Relaxed point defects in LaNi5 (P6/mmm)

Each is one defect in a periodic cell, named by the atoms that it adds and removes. Nearby atoms may have rearranged, and its site needn't be the most stable one. Unless it was free, the lattice is the bulk crystal's, which may come from another functional.

One La vacancy (La7Ni40, net moment 17.9 μB), relaxed in r2SCAN:
47
Lattice="-2.4802 4.2958 -7.8758 2.4802 -4.2958 -7.8758 -4.9604 -8.5917 0" pbc="T T T"
Ni -3.713 -6.446 -13.748
Ni -1.247 -2.146 -13.748
La 0 0 -11.915
Ni -2.475 -7.157 -11.751
Ni -4.949 -5.721 -11.814
La -2.48 -4.296 -11.814
Ni -0.011 -2.87 -11.814
Ni -2.485 -1.435 -11.751
Ni -4.958 -4.289 -9.879
Ni -0.002 -4.303 -9.879
Ni 1.235 -2.14 -9.87
Ni -1.235 2.14 -9.87
Ni -2.483 -8.619 -9.789
Ni -3.745 -6.432 -9.789
Ni -1.213 -6.428 -9.801
Ni -3.747 -2.164 -9.801
Ni -1.215 -2.16 -9.789
Ni -2.478 0.028 -9.789
Ni -2.471 -10.349 -7.876
Ni -2.469 -7.154 -7.876
Ni -5.238 -5.557 -7.876
Ni 0.272 -5.571 -7.876
La -2.48 -4.296 -7.876
Ni -5.232 -3.021 -7.876
Ni 0.278 -3.034 -7.876
Ni -2.491 -1.438 -7.876
La 0 0 -7.876
Ni -2.489 1.758 -7.876
Ni -2.483 -8.619 -5.962
Ni -3.745 -6.432 -5.962
Ni -1.213 -6.428 -5.95
Ni -3.747 -2.164 -5.95
Ni -1.215 -2.16 -5.962
Ni -2.478 0.028 -5.962
Ni -4.958 -4.289 -5.872
Ni -0.002 -4.303 -5.872
Ni 1.235 -2.14 -5.881
Ni -1.235 2.14 -5.881
Ni -2.475 -7.157 -4.001
Ni -2.485 -1.435 -4.001
Ni -4.949 -5.721 -3.938
La -2.48 -4.296 -3.938
Ni -0.011 -2.87 -3.938
La 0 0 -3.837
Ni -3.713 -6.446 -2.004
Ni -1.247 -2.146 -2.004
La -2.48 -4.296 0
